Relaxed surfaces of HfBa2La2Sc2Ru2As2O8 (I4/mmm)

Miller indices refer to the conventional cell with roughly a = 4.2 Å, c = 34.3 Å. A slab's termination, or an adsorbate's site, needn't be the most stable one. Unless it was free, the lattice is the bulk crystal's, which may come from another functional.

A (001) slab (2 As, 2 Ba, 1 Hf, 2 La, 8 O, 2 Ru and 2 Sc atoms), relaxed in r2SCAN with the first 7 atoms held:
19
Lattice="4.1643 0 0 0 4.1643 0 0 0 30.9254" pbc="T T F"
Ru 2.082 0 12.356
Ru 0 2.082 12.356
As 2.082 2.082 13.632
La 0 0 14.98
O 2.082 0 16.576
O 0 2.082 16.576
Sc 2.082 2.082 16.812
Sc 0 0 7.978
O 2.082 0 8.245
O 0 2.082 8.245
La 2.082 2.082 9.621
As 0 0 11.094
Ba 0 0 18.826
O 2.082 2.082 18.821
O 2.082 0 20.921
O 0 2.082 20.921
Hf 2.082 2.082 20.968
Ba 0 0 22.922
O 2.082 2.082 22.991
